Relaxed point defects in SiBeNaAgS4 (C2221)

Each is one defect in a periodic cell, named by the atoms that it adds and removes. Nearby atoms may have rearranged, and its site needn't be the most stable one. Unless it was free, the lattice is the bulk crystal's, which may come from another functional.

P in place of one S atom (Ag8Be8Na8PS31Si8, charge -1), loosely relaxed in r2SCAN:
64
Lattice="0 8.585 -8.496 0 8.585 8.496 8.8453 0 -8.496" pbc="T T T"
S 8.419 6.903 -12.979
Si 7.159 8.63 -12.751
S 8.459 10.325 -12.459
S 5.994 8.433 -11.033
Be 4.455 6.955 -10.655
Ag 8.806 6.059 -10.642
Ag 3.927 10.249 -10.582
Be 8.838 11.293 -10.594
P 2.675 8.127 -10.356
S 7.228 3.975 -10.195
S 7.348 12.744 -10.201
S 4.978 6.096 -8.748
Na 6.977 8.54 -8.565
Si 1.663 8.507 -8.494
Si 6.104 12.866 -8.523
Si 6.102 4.306 -8.441
S 4.834 11.135 -8.299
S 7.221 4.506 -6.671
S 2.786 8.85 -6.719
S 7.103 13.152 -6.671
Be 8.806 5.934 -6.391
Ag 4.485 6.83 -6.358
Be 4.398 10.208 -6.429
Ag 8.733 11.078 -6.428
Be 8.775 14.507 -6.32
S 6.102 0.339 -6.071
S 6.098 8.929 -6.063
S 1.562 4.528 -5.979
S 8.375 6.891 -4.568
S 4.023 2.577 -4.543
S 3.948 11.067 -4.525
Si 2.738 4.264 -4.259
Na 1.795 8.599 -4.27
Si 7.133 8.591 -4.258
Na 6.275 4.225 -4.16
Na 6.287 12.534 -4.198
Si 2.809 12.858 -4.247
S 4.033 5.965 -4.001
S 8.367 10.334 -3.956
S 4.248 14.423 -3.962
S 1.653 3.987 -2.461
S 5.973 8.356 -2.517
S 1.68 12.613 -2.475
Ag 0.87 15.081 -2.465
Be 0.01 2.612 -2.055
Be 4.409 6.921 -2.146
Ag 4.272 10.401 -2.039
S 2.739 8.259 -1.796
S 4.782 5.963 -0.289
S 0.384 10.263 -0.268
S 0.363 1.657 -0.218
Na 7.031 8.455 -0.06
Na 2.592 4.196 0.036
Si 1.66 8.558 -0.007
Na 2.542 13.341 -0.001
S 0.356 6.863 0.253
S 4.66 11.31 0.292
S 0.331 15.416 0.364
S 2.858 8.75 1.714
Be 4.394 10.223 2.077
Ag 0.126 2.499 2.156
Ag 4.642 6.734 2.185
S 1.673 4.641 2.504
Na 1.811 8.897 4.151

P in place of one S atom (Ag8Be8Na8PS31Si8, charge +1), relaxed in r2SCAN:
64
Lattice="0 8.585 -8.496 0 8.585 8.496 8.8453 0 -8.496" pbc="T T T"
S 8.4 6.918 -12.959
Si 7.083 8.588 -12.699
S 8.32 10.338 -12.414
S 5.894 8.281 -10.94
Ag 4.122 10.108 -10.732
Ag 8.822 6.201 -10.571
Be 4.351 6.753 -10.631
S 7.241 4.076 -10.219
S 7.431 12.894 -10.221
S 4.735 5.893 -8.755
Si 6.114 4.297 -8.456
Si 1.649 8.647 -8.46
Na 7.013 8.799 -8.528
Si 6.103 12.923 -8.547
S 4.958 11.083 -8.36
S 2.882 8.801 -6.78
S 7.185 4.611 -6.663
S 7.114 13.196 -6.711
Ag 4.57 6.736 -6.374
Be 4.474 10.184 -6.43
Ag 8.827 11.167 -6.374
Be 8.763 14.531 -6.335
S 1.608 4.677 -6.069
S 6.026 0.277 -5.987
S 6.107 8.841 -6.006
S 3.894 2.566 -4.557
S 3.944 11.068 -4.562
S 8.529 6.933 -4.465
Si 2.711 4.358 -4.289
Na 1.766 8.719 -4.316
Si 2.799 12.866 -4.32
Na 6.246 4.129 -4.177
Si 7.181 8.583 -4.206
Na 6.271 12.582 -4.225
S 4.097 5.961 -4.012
S 8.357 10.381 -3.967
S 4.187 14.448 -4.022
S 1.612 4.13 -2.515
S 1.685 12.647 -2.526
S 6.075 8.279 -2.437
Be 4.409 6.931 -2.151
Ag 4.386 10.311 -2.154
Be 0.023 2.741 -2.121
Be 0.021 11.33 -2.114
Ag 0.461 14.88 -1.968
P 2.5 16.542 -1.884
S 2.713 8.254 -1.838
S 4.694 5.912 -0.321
S 0.474 10.387 -0.263
S 0.557 1.891 -0.226
Na 2.617 4.066 -0.014
Si 1.664 8.594 -0.034
Na 6.978 9.065 -0.023
Na 2.618 12.597 0.015
S 0.276 6.99 0.303
S 4.907 11.098 0.252
S 0.143 15.707 0.354
S 2.854 8.76 1.687
Be 0.005 5.979 2.149
Ag 4.566 6.711 2.095
Be 4.386 10.188 2.091
Ag 0 2.568 2.205
S 1.664 4.619 2.438
Na 1.764 8.894 4.094

P in place of one S atom (Ag8Be8Na8PS31Si8, atomic moments summing to 0.5 μB), loosely relaxed in r2SCAN:
64
Lattice="0 8.585 -8.496 0 8.585 8.496 8.8453 0 -8.496" pbc="T T T"
S 8.513 7.011 -13.02
Si 7.169 8.659 -12.779
S 8.398 10.401 -12.486
S 5.988 8.406 -11.05
Ag 8.77 6.084 -10.694
Be 4.451 6.937 -10.666
Ag 4.312 10.422 -10.468
S 2.727 8.191 -10.336
S 7.205 3.988 -10.209
S 7.313 12.659 -10.204
S 4.947 6.115 -8.75
Na 7.008 8.342 -8.56
Si 6.091 4.323 -8.452
Si 1.673 8.512 -8.53
Si 6.147 12.94 -8.468
P 4.713 11.252 -8.259
S 2.815 8.738 -6.777
S 7.188 4.555 -6.662
S 7.202 13.203 -6.647
Be 4.365 10.181 -6.407
Be 8.829 5.919 -6.343
Ag 4.543 6.747 -6.266
Be 8.842 14.53 -6.331
S 6.11 0.364 -6.088
S 6.087 8.898 -6.091
S 1.639 4.587 -5.962
S 3.9 2.453 -4.47
S 8.505 6.983 -4.541
S 3.904 11.027 -4.497
Si 7.161 8.634 -4.288
Na 1.823 8.833 -4.282
Na 6.25 3.958 -4.184
Si 2.746 4.247 -4.205
Na 6.243 12.493 -4.231
Si 2.77 12.826 -4.226
S 8.398 10.376 -4.008
S 4.176 14.432 -3.961
S 4.157 5.849 -3.936
S 5.993 8.406 -2.55
S 1.614 4.035 -2.441
S 1.703 12.578 -2.42
Be 4.459 6.948 -2.157
Ag 0.095 14.691 -2.231
Be 0.003 2.644 -2.106
Be 0.031 11.247 -2.089
Ag 4.24 10.396 -1.993
S 2.736 8.224 -1.823
S 0.35 1.595 -0.298
S 0.329 10.183 -0.282
S 4.934 6.115 -0.249
Na 7.018 8.361 -0.065
Na 2.533 4.745 -0.022
Si 1.669 8.528 -0.023
Na 2.593 13.246 0.032
S 0.418 6.793 0.26
S 4.668 11.317 0.319
S 0.425 15.373 0.261
S 2.838 8.766 1.711
Ag 0.033 2.489 2.037
Ag 0.019 11.126 2.038
Be 4.384 10.218 2.101
Ag 4.602 6.783 2.231
S 1.631 4.563 2.524
Na 1.825 8.816 4.194

P in place of one S atom (Ag8Be8Na8PS31Si8, charge +3), loosely relaxed in r2SCAN:
64
Lattice="0 8.585 -8.496 0 8.585 8.496 8.8453 0 -8.496" pbc="T T T"
S 8.446 6.943 -12.887
Si 7.165 8.665 -12.66
S 8.484 10.343 -12.461
S 5.893 8.479 -10.96
Be 8.838 2.702 -10.671
Be 4.403 6.922 -10.678
Ag 8.487 14.462 -10.511
Ag 4.103 10.341 -10.406
S 7.231 4.075 -10.263
S 7.02 12.25 -10.223
S 4.883 6.1 -8.757
Si 1.398 8.471 -8.824
Si 6.674 13.564 -8.696
Na 7.109 8.284 -8.569
Si 6.136 4.365 -8.487
P 3.833 10.492 -7.935
S 2.824 8.877 -7.19
S 7.22 13.109 -6.766
S 7.25 4.609 -6.717
Ag 8.695 2.43 -6.492
Ag 4.656 6.745 -6.303
Be 8.79 14.483 -6.17
S 6.169 8.864 -6.074
S 6.15 0.377 -5.98
Be 4.82 10.356 -6.035
S 1.622 4.621 -5.936
S 8.509 6.872 -4.451
S 3.973 2.526 -4.43
Na 1.903 8.704 -4.385
Na 6.264 4.16 -4.281
Si 7.263 8.599 -4.257
S 3.96 11.026 -4.349
Si 2.769 4.29 -4.19
Na 6.288 12.746 -4.223
Si 2.753 12.845 -4.203
S 8.425 10.396 -4.061
S 4.105 5.972 -3.998
S 4.147 14.458 -3.998
S 6.07 8.409 -2.546
S 1.728 3.974 -2.38
S 1.632 12.67 -2.41
Be 4.486 7.044 -2.224
Ag 0.096 6.068 -2.083
Be 0.149 11.19 -2.124
S 2.548 16.662 -2.014
S 2.768 8.272 -1.858
Ag 4.353 10.403 -1.925
S 0.209 1.615 -0.386
S 4.995 6.184 -0.3
S 0.396 10.204 -0.276
Na 2.575 4.841 0.027
Si 1.756 8.576 -0.025
Na 6.795 8.711 -0.016
Na 2.636 12.989 0.069
S 0.54 6.828 0.317
S 4.821 11.277 0.341
S 0.202 15.393 0.315
S 2.959 8.799 1.681
Ag 0.186 11.058 2.064
Be 0.083 5.893 2.178
Ag 4.648 6.849 2.248
Be 4.462 10.251 2.166
S 1.634 4.41 2.52
Na 1.787 8.769 4.043

P in place of one S atom (Ag8Be8Na8PS31Si8, charge +2, atomic moments summing to 0.5 μB), loosely relaxed in r2SCAN:
64
Lattice="0 8.585 -8.496 0 8.585 8.496 8.8453 0 -8.496" pbc="T T T"
S 8.476 6.952 -12.934
Si 7.177 8.651 -12.677
S 8.488 10.344 -12.474
S 5.943 8.446 -10.971
Be 4.433 6.932 -10.674
Ag 8.484 14.482 -10.522
Ag 4.07 10.272 -10.394
S 7.238 4.081 -10.249
S 7.035 12.259 -10.233
S 4.887 6.09 -8.754
Si 1.431 8.474 -8.794
Si 6.678 13.564 -8.702
Si 6.141 4.362 -8.482
Na 7.086 8.291 -8.547
P 3.873 10.485 -7.925
S 2.786 8.852 -7.149
S 7.22 13.102 -6.771
S 7.249 4.603 -6.703
Ag 8.745 2.446 -6.512
Ag 4.663 6.776 -6.308
Be 8.804 14.49 -6.21
S 6.166 8.906 -6.057
S 6.139 0.37 -5.986
S 1.638 4.626 -5.968
Be 4.79 10.387 -6.017
S 8.524 6.903 -4.455
S 3.944 2.516 -4.44
Na 1.913 8.735 -4.4
Na 6.242 4.117 -4.286
Si 7.26 8.616 -4.254
S 3.97 11.056 -4.31
Si 2.765 4.292 -4.206
Na 6.297 12.763 -4.208
Si 2.755 12.859 -4.182
S 8.424 10.413 -4.059
S 4.121 5.961 -4.009
S 4.154 14.471 -3.992
S 6.077 8.387 -2.538
S 1.695 4.035 -2.41
S 1.626 12.679 -2.395
Be 0.003 2.719 -2.176
Be 4.479 7.028 -2.23
Ag 0.062 6.112 -2.106
Be 0.147 11.188 -2.132
S 2.528 16.587 -2.002
S 2.747 8.231 -1.864
Ag 4.303 10.345 -1.894
S 0.223 1.616 -0.407
S 4.977 6.158 -0.304
S 0.388 10.184 -0.29
Na 2.584 4.694 0.045
Si 1.746 8.55 -0.029
Na 6.796 8.752 -0.022
Na 2.669 12.999 0.055
S 0.532 6.808 0.318
S 4.83 11.268 0.34
S 0.163 15.417 0.319
S 2.943 8.799 1.68
Ag 0.202 11.063 2.049
Be 0.072 5.911 2.19
Ag 4.632 6.845 2.236
Be 4.452 10.262 2.166
S 1.629 4.45 2.553
Na 1.817 8.831 4.082
